Relaxed structures: F-43m ZnSe(110) on Fm-3m SrS(100)

5 cells of ZnSe(110) on 6 of SrS(100), with [1-11] along [01-3]; the film is strained by +1.3% and −4.5% in the plane and +0.7% along its normal. The learned potential PET-MAD placed the film on the substrate, for up to three pairs of terminations. DFT then relaxed up to 6 Å on each side of the interface, with the rest of the substrate held and the rest of the film rigid, and the same atoms of each slab alone.

The interface (36 S, 50 Se, 36 Sr and 50 Zn atoms), relaxed in r2SCAN+rVV10:
172
Lattice="4.2603 8.5205 0 -8.5205 8.5205 0 0 0 50.4" pbc="T T F"
Sr -2.126 2.133 7
S -4.257 4.264 6.954
S 0.004 4.264 6.954
Sr -6.387 6.393 7
Sr -2.126 6.393 7
Sr 2.134 6.393 7
S -8.517 8.524 6.954
S -4.257 8.524 6.954
S 0.004 8.524 6.954
Sr -6.387 10.653 7
Sr -2.126 10.653 7
S -4.257 12.784 6.954
Sr -4.255 4.264 9.941
Sr 0.005 4.264 9.941
Sr -8.516 8.524 9.941
Sr -4.255 8.524 9.941
Sr 0.005 8.524 9.941
Sr -4.255 12.785 9.941
S -2.127 2.134 9.957
S -6.387 6.395 9.957
S -2.127 6.395 9.957
S 2.133 6.395 9.957
S -6.387 10.655 9.957
S -2.127 10.655 9.957
S 0 0 12.963
Sr -2.13 2.13 12.963
S -4.26 4.26 12.963
S 0 4.26 12.963
Sr -6.39 6.39 12.963
Sr -2.13 6.39 12.963
Sr 2.13 6.39 12.963
S -4.26 8.521 12.963
S 0 8.521 12.963
Sr -6.39 10.651 12.963
Sr -2.13 10.651 12.963
S -4.26 12.781 12.963
Sr 0 0 15.976
S -2.13 2.13 15.976
Sr -4.26 4.26 15.976
Sr 0 4.26 15.976
S -6.39 6.39 15.976
S -2.13 6.39 15.976
S 2.13 6.39 15.976
Sr -4.26 8.521 15.976
Sr 0 8.521 15.976
S -6.39 10.651 15.976
S -2.13 10.651 15.976
Sr -4.26 12.781 15.976
Sr -2.116 2.116 18.945
S -4.225 4.271 18.991
S -0.011 4.276 19.03
Sr -2.12 6.382 18.959
Sr 2.121 6.39 19.002
S -8.507 8.507 18.962
S -4.229 8.49 19.012
S -0.038 8.498 18.994
Sr -6.388 10.641 19.008
Sr -2.144 10.654 18.987
S -4.278 12.779 18.972
Sr -2.121 14.9 18.968
S 2.144 10.621 21.807
S -6.329 6.343 21.873
S -2.184 10.677 21.917
Sr -4.252 16.987 21.933
S 2.106 6.425 21.965
Sr -4.307 8.539 22.043
Sr 0.025 8.581 21.99
S -6.388 10.6 21.994
Sr -0.017 12.693 21.957
Sr -4.264 12.818 21.959
Sr 0.067 4.188 22.085
S -2.062 6.32 22.547
Zn -2.115 6.951 24.81
Se -0.977 9.122 25.049
Se 1.494 4.081 25.117
Se -4.473 7.549 25.116
Se -3.663 14.3 25.066
Se -1.851 2.362 25.15
Zn -1.392 14.121 25.667
Zn 0.389 2.127 25.806
Zn 1.243 8.936 25.768
Zn -4.791 12.364 25.8
Se -1.497 5.777 27.033
Zn -1.561 10.249 27.103
Zn -2.401 3.551 27.181
Zn 0.83 5.217 27.157
Zn -4.946 8.576 27.217
Se -0.562 12.478 27.191
Zn -4.172 15.381 27.192
Se 1.997 7.341 27.327
Se -7.34 9.026 27.315
Se -3.935 10.768 27.295
Se -1.857 2.303 29.227
Se 1.533 3.997 29.198
Zn -2.006 6.877 29.162
Se -4.384 7.359 29.246
Se -1.01 9.095 29.207
Zn -1.169 13.695 29.227
Se -3.539 14.193 29.233
Zn 0.507 1.807 29.274
Zn 1.358 8.645 29.283
Zn -4.614 12.033 29.275
Zn -2.461 3.497 31.24
Zn 0.948 5.201 31.24
Se -1.419 5.674 31.24
Se 1.989 7.378 31.24
Zn -5.017 8.61 31.24
Se -7.383 9.082 31.24
Zn -1.608 10.314 31.24
Se -3.975 10.786 31.24
Se -0.567 12.49 31.24
Zn -4.165 15.426 31.24
Zn 0.522 1.793 33.249
Se -1.845 2.265 33.249
Se 1.563 3.97 33.249
Zn -2.034 6.906 33.249
Se -4.401 7.378 33.249
Zn 1.374 8.61 33.249
Se -0.993 9.082 33.249
Zn -4.591 12.018 33.249
Zn -1.182 13.722 33.249
Se -3.549 14.194 33.249
Zn -2.461 3.497 35.258
Zn 0.948 5.201 35.258
Se -1.419 5.674 35.259
Se 1.989 7.378 35.259
Zn -5.017 8.61 35.258
Se -7.383 9.082 35.259
Zn -1.608 10.314 35.258
Se -3.975 10.786 35.259
Se -0.567 12.49 35.259
Zn -4.165 15.426 35.258
Zn 0.522 1.793 37.268
Se -1.845 2.265 37.268
Se 1.563 3.97 37.268
Zn -2.034 6.906 37.268
Se -4.401 7.378 37.268
Zn 1.374 8.61 37.268
Se -0.993 9.082 37.268
Zn -4.591 12.018 37.268
Zn -1.182 13.722 37.268
Se -3.549 14.194 37.268
Zn -2.466 3.509 39.245
Zn 0.942 5.213 39.245
Zn -5.022 8.621 39.245
Zn -1.614 10.325 39.245
Zn -4.17 15.438 39.245
Se -1.429 5.693 39.297
Se 1.979 7.397 39.297
Se -7.394 9.101 39.297
Se -3.986 10.805 39.297
Se -0.577 12.509 39.297
Se -1.844 2.256 41.247
Se 1.564 3.96 41.247
Se -4.4 7.368 41.247
Se -0.992 9.072 41.247
Se -3.548 14.185 41.247
Zn 0.53 1.772 41.378
Zn -2.026 6.884 41.378
Zn 1.382 8.588 41.378
Zn -4.582 11.996 41.378
Zn -1.174 13.7 41.378
Zn -2.651 3.864 42.793
Zn 0.757 5.568 42.793
Zn -5.207 8.976 42.793
Zn -1.799 10.68 42.793
Zn -4.355 15.792 42.793
Se -1.48 5.783 43.465
Se 1.928 7.487 43.465
Se -7.444 9.191 43.465
Se -4.036 10.895 43.465
Se -0.628 12.599 43.465

The strained slab of F-43m ZnSe(110) alone (50 Se and 50 Zn atoms), relaxed in r2SCAN+rVV10:
100
Lattice="4.2603 8.5205 0 -8.5205 8.5205 0 0 0 32" pbc="T T F"
Se -1.902 2.373 6.788
Se 1.506 4.077 6.788
Se -4.458 7.484 6.788
Se -1.05 9.188 6.789
Se -3.608 14.301 6.788
Zn 0.335 2.158 7.461
Zn -2.221 7.27 7.461
Zn 1.187 8.975 7.462
Zn -4.777 12.382 7.461
Zn -1.37 14.086 7.462
Zn -2.448 3.473 8.876
Zn 0.96 5.176 8.876
Zn -5.005 8.585 8.876
Zn -1.596 10.29 8.876
Zn -4.153 15.401 8.876
Se -1.413 5.662 9.007
Se 1.994 7.365 9.007
Se -7.378 9.069 9.007
Se -3.97 10.773 9.007
Se -0.561 12.478 9.008
Zn 0.52 1.8 11.01
Se -1.851 2.28 10.957
Se 1.557 3.984 10.957
Zn -2.036 6.913 11.01
Se -4.407 7.392 10.957
Zn 1.373 8.617 11.01
Se -0.999 9.096 10.957
Zn -4.592 12.025 11.01
Zn -1.183 13.729 11.01
Se -3.555 14.208 10.957
Zn -2.454 3.49 12.987
Zn 0.954 5.194 12.987
Se -1.412 5.666 12.987
Se 1.996 7.37 12.987
Zn -5.01 8.602 12.987
Se -7.377 9.074 12.987
Zn -1.602 10.306 12.987
Se -3.968 10.778 12.987
Se -0.56 12.482 12.987
Zn -4.158 15.418 12.987
Zn 0.528 1.785 14.996
Se -1.838 2.258 14.996
Se 1.57 3.962 14.996
Zn -2.028 6.898 14.996
Se -4.394 7.37 14.996
Zn 1.38 8.602 14.996
Se -0.986 9.074 14.996
Zn -4.584 12.01 14.996
Zn -1.176 13.714 14.996
Se -3.542 14.186 14.996
Zn -2.454 3.49 17.006
Zn 0.954 5.194 17.006
Se -1.412 5.666 17.006
Se 1.996 7.37 17.006
Zn -5.01 8.602 17.006
Se -7.377 9.074 17.006
Zn -1.602 10.306 17.006
Se -3.968 10.778 17.006
Se -0.56 12.482 17.006
Zn -4.158 15.418 17.006
Zn 0.528 1.785 19.015
Se -1.838 2.258 19.015
Se 1.57 3.962 19.015
Zn -2.028 6.898 19.015
Se -4.394 7.37 19.015
Zn 1.38 8.602 19.015
Se -0.986 9.074 19.015
Zn -4.584 12.01 19.015
Zn -1.176 13.714 19.015
Se -3.542 14.186 19.015
Zn -2.46 3.501 20.992
Zn 0.948 5.205 20.992
Se -1.423 5.685 21.044
Se 1.985 7.389 21.044
Zn -5.016 8.614 20.992
Se -7.387 9.093 21.044
Zn -1.608 10.318 20.992
Se -3.979 10.797 21.044
Se -0.571 12.501 21.044
Zn -4.164 15.43 20.992
Se -1.838 2.248 22.994
Se 1.57 3.952 22.994
Se -4.394 7.36 22.994
Se -0.986 9.064 22.994
Se -3.542 14.177 22.994
Zn 0.536 1.764 23.125
Zn -2.02 6.876 23.125
Zn 1.388 8.58 23.125
Zn -4.576 11.988 23.125
Zn -1.168 13.692 23.125
Zn -2.644 3.856 24.54
Zn 0.764 5.56 24.54
Zn -5.2 8.968 24.54
Zn -1.792 10.672 24.54
Zn -4.348 15.784 24.54
Se -1.473 5.775 25.212
Se 1.935 7.479 25.212
Se -7.438 9.183 25.212
Se -4.029 10.887 25.212
Se -0.621 12.592 25.212
